Relaxed surfaces of Na8SrZnW2N8 (C2)

Miller indices refer to the conventional cell with roughly a = 8.4 Å, b = 9.3 Å, c = 7.8 Å, beta = 92.5°. A slab's termination, or an adsorbate's site, needn't be the most stable one. Unless it was free, the lattice is the bulk crystal's, which may come from another functional.

A (11-1) slab (24 N, 24 Na, 3 Sr, 6 W and 3 Zn atoms), relaxed in r2SCAN with the first 23 atoms held:
60
Lattice="6.3196 0 0 -0.6248 9.7415 0 0 0 29.5724" pbc="T T F"
N 5.594 3.045 11.899
Na 0.452 9.352 12.089
Na 1.534 2.797 12.592
Na 3.424 8.228 13.281
Na 1.357 5.826 13.487
N 2.821 1.047 13.584
Na 5.244 1.398 13.703
N 5.137 6.295 13.904
Na 5.731 4.038 14.12
N 5.385 9.237 14.665
N 1.745 3.747 14.76
Zn 1.152 9.556 14.916
W 2.782 2.237 15.131
W -0.461 7.489 15.139
N 1.488 7.517 15.256
N 4.435 2.887 15.697
Sr 3.383 5.411 15.81
Na 5.9 1.098 16.497
N 2.015 1.214 16.499
Na 3.416 8.846 16.618
N 5.118 7.018 16.79
Na 0.601 3.583 16.981
Na 1.058 6.77 17.483
Na 1.977 8.326 7.364
Na 1.726 1.946 8.427
Na 3.876 4.46 8.753
N 2.829 6.738 8.818
Na 5.161 7.112 8.807
N 5.585 2.395 9.046
Na 6.236 0.19 9.344
N 1.616 9.525 9.533
N 5.824 5.311 9.925
Zn 1.555 5.654 10.012
W 2.635 8.054 10.189
W 0.024 3.546 10.27
N 1.991 3.566 10.293
Sr 3.824 1.501 10.842
N 4.272 8.733 10.778
N 1.781 7.155 11.591
Na 5.712 6.948 11.652
Na 3.964 4.909 11.854
Na 3.606 2.504 18.128
Na 1.464 0.032 18.393
N 2.423 5.024 18.441
Na 4.815 5.379 18.585
N 5.196 0.446 18.859
N 5.761 3.415 19.03
Na 5.175 7.984 19.027
Zn 1.359 3.751 19.633
N 1.384 7.712 19.68
W 5.939 1.792 19.943
W 2.361 6.142 20.055
N 1.542 1.668 20.216
N 4.076 6.595 20.618
Sr 2.813 9.626 20.699
Na 5.328 4.367 21.333
N 1.409 5.089 21.284
N 4.854 1.882 21.433
Na -0.102 7.054 21.515
Na 2.617 2.952 21.929

A (001) slab (32 N, 32 Na, 4 Sr, 8 W and 4 Zn atoms), relaxed in r2SCAN with the first 30 atoms held:
80
Lattice="8.594 0 0 0 9.2677 0 0 0 30.524" pbc="T T F"
Na 6.305 4.037 13.105
Na 2.008 8.671 13.105
W 1.816 2.557 13.226
W 6.113 7.191 13.226
N 0.412 3.912 13.278
N 4.709 8.546 13.278
N 3.562 3.191 13.374
N 7.859 7.825 13.374
Na 6.586 0.841 13.475
Na 2.289 5.475 13.475
N 1.598 1.345 14.633
N 5.895 5.979 14.633
Sr 4.078 1.279 15.262
Na 8.375 2.742 15.262
Na 4.078 4.48 15.262
Sr 8.375 5.912 15.262
Na 4.078 7.376 15.262
Na 8.375 9.114 15.262
N 6.559 1.345 15.891
N 2.262 5.979 15.891
Na 1.57 0.841 17.049
Na 5.867 5.475 17.049
N 4.594 3.191 17.15
N 0.297 7.825 17.15
N 7.745 3.912 17.246
N 3.448 8.546 17.246
W 6.341 2.557 17.298
W 2.044 7.191 17.298
Na 1.852 4.037 17.419
Na 6.149 8.671 17.419
Na 3.921 7.335 7.39
Na 8.412 8.886 7.766
Sr 4.166 1.42 7.869
Na 0.609 4.926 8.337
N 6.41 0.709 8.351
N 2.432 8.944 8.457
N 2.664 5.919 8.573
N 0.027 7.13 9.334
Na 1.377 1.624 9.402
W 1.871 7.344 9.409
N 5.016 2.961 9.513
N 8.143 3.277 9.461
W 6.651 2.085 9.627
Na 6.461 5.078 9.682
Na 6.509 8.21 10.021
Na 3.564 4.648 10.41
N 6.853 1.404 11.345
N 2.252 7.183 11.311
Zn 8.499 2.819 11.439
Na 0.073 9.068 11.47
N 1.625 1.619 11.636
Na 4.237 1.602 11.569
Na 0.022 6.057 11.602
N 5.794 6.314 11.556
Zn 4.067 7.336 11.684
Zn 8.387 2.702 18.84
Na 3.838 1.423 18.922
N 2.235 6.253 18.888
N 6.66 1.68 18.968
Na 8.216 6.236 18.955
Na 3.787 4.434 19.054
Zn 3.955 7.453 19.085
N 1.607 2.549 19.212
N 5.6 6.038 19.179
Na 0.296 0.014 20.114
Na 5.944 3.576 20.503
Na 5.992 0.444 20.842
W 5.803 6.719 20.897
N 7.437 7.595 21.01
W 1.989 2.71 21.115
Na 2.482 6.258 21.122
N 4.31 7.911 21.063
N 3.833 2.496 21.19
N 1.196 1.285 21.951
N 1.427 4.311 22.067
Na 3.25 0.292 22.186
N 6.043 5.343 22.173
Sr 8.288 6.054 22.655
Na 4.041 4.252 22.758
Na 8.533 2.701 23.133

A (11-1) slab (24 N, 24 Na, 3 Sr, 6 W and 3 Zn atoms), relaxed in r2SCAN with the first 22 atoms held:
60
Lattice="6.3196 0 0 -0.6248 9.7415 0 0 0 29.3856" pbc="T T F"
Na 1.534 2.797 11.902
Na 3.424 8.228 12.592
Na 1.357 5.826 12.797
N 2.821 1.047 12.894
Na 5.244 1.398 13.014
N 5.137 6.295 13.214
Na 5.731 4.038 13.43
N 5.385 9.237 13.975
N 1.745 3.747 14.07
Zn 1.152 9.556 14.227
W 2.782 2.237 14.441
W -0.461 7.489 14.45
N 1.488 7.517 14.566
N 4.435 2.887 15.007
Sr 3.383 5.411 15.12
Na 5.9 1.098 15.808
N 2.015 1.214 15.809
Na 3.416 8.846 15.929
N 5.118 7.018 16.101
Na 0.601 3.583 16.291
Na 1.058 6.77 16.794
Na 3.573 2.459 17.483
Na 1.755 1.805 7.794
Na 3.849 4.394 8.047
Na 5.12 7.038 8.045
N 2.808 6.663 8.187
N 5.581 2.333 8.385
Na 6.23 0.108 8.676
N 1.562 9.523 9.075
N 5.807 5.255 9.249
Zn 1.523 5.608 9.273
W 2.599 8.014 9.519
W 0.021 3.487 9.6
N 1.979 3.518 9.598
N 4.247 8.695 10.101
Sr 3.831 1.439 10.177
Na 5.723 6.957 10.922
N 1.793 7.098 10.948
Na 3.931 4.933 11.037
N 5.625 2.976 11.252
Na 0.524 9.364 11.405
Na 1.478 0.037 17.753
N 2.426 5.049 17.785
Na 4.795 5.327 17.852
N 5.082 0.42 18.264
Na 5.145 7.976 18.318
N 5.776 3.328 18.362
Zn 1.109 4.041 18.905
N 1.426 7.705 18.992
W 5.859 1.712 19.358
W 2.394 6.162 19.397
N 1.294 1.276 19.947
N 4.106 6.598 19.973
Sr 2.77 9.508 20.133
N 1.366 5.122 20.612
Na 5.26 4.434 20.685
N 4.744 1.878 20.845
Na -0.081 7.095 20.806
Na 2.634 2.987 21.004
Na 0.174 1.214 22.162

A (22-1) slab (32 N, 32 Na, 4 Sr, 8 W and 4 Zn atoms), relaxed in r2SCAN with the first 37 atoms held:
80
Lattice="6.3196 0 0 -0.7735 16.2636 0 0 0 29.2513" pbc="T T F"
Na 5.095 6.936 11.908
Sr 3.859 0.839 12.194
W 0.015 3.023 12.18
N 1.964 3.014 12.3
N 5.861 4.832 12.253
Zn 1.628 5.061 12.589
Na 0.303 15.007 12.761
Na 1.208 11.224 13.034
Na 5.582 9.329 13.1
W 2.634 7.307 13.522
N 5.594 2.076 13.613
N 1.596 8.859 13.622
N 4.988 11.546 13.573
Na 3.275 13.577 13.56
Na 3.892 3.872 13.998
Na 1.534 1.632 14.199
N 4.286 7.756 14.257
Na 5.751 5.81 14.483
N 1.867 5.92 14.519
N 2.048 15.928 14.619
Na 4.47 16.226 14.838
Sr 3.234 10.129 15.124
W 5.71 12.313 15.11
N 1.339 12.305 15.23
N 5.236 14.123 15.183
Zn 1.004 14.351 15.519
Na 0.452 8.034 15.691
Na 5.731 2.356 16.03
Na 1.357 4.251 15.964
W 2.782 0.334 16.452
N 5.137 4.573 16.503
Na 3.424 6.604 16.49
N 4.97 11.367 16.543
N 1.745 1.886 16.553
Na 3.267 13.162 16.928
Na 0.91 10.922 17.129
N 4.435 0.783 17.187
N 5.194 9.301 7.892
Na 3.589 11.181 8.035
Na 1.757 15.327 7.966
N 2.635 13.426 8.872
Na 4.947 13.711 8.997
Sr 3.539 8.112 9.185
W -0.187 9.936 9.306
N 1.815 9.966 9.459
N 5.652 11.73 9.569
Zn 1.383 11.994 9.758
Na 1.776 2.015 10.048
Na 6.233 0.058 10.317
N 1.462 15.928 10.314
W 2.455 14.31 10.549
N 5.601 2.234 10.675
N 5.354 8.949 10.699
Na 3.901 4.383 11.001
Na 3.772 10.768 11.193
Na 1.268 8.389 11.252
N 4.097 14.775 11.317
Na 5.531 12.814 11.643
N 2.745 6.584 11.712
N 1.588 13.09 11.657
Na 5.371 15.494 17.34
N 1.334 15.109 17.436
N 2.38 9.17 17.532
N 5.822 7.254 17.653
Na 4.717 9.226 17.663
Sr 3.396 3.317 18.04
W 5.861 5.384 18.03
N 1.255 4.647 18.362
Zn 1.082 7.915 18.387
Na 0.373 2.416 18.526
Na 5.292 11.614 18.978
Na 1.487 13.67 19.269
N 4.655 5.044 19.378
W 2.454 9.773 19.417
N 1.457 11.38 19.495
Na 2.4 5.898 20.029
N 4.219 9.839 19.957
Na 5.083 7.521 20.083
N 1.484 8.388 20.284
Na -0.013 10.038 21.083
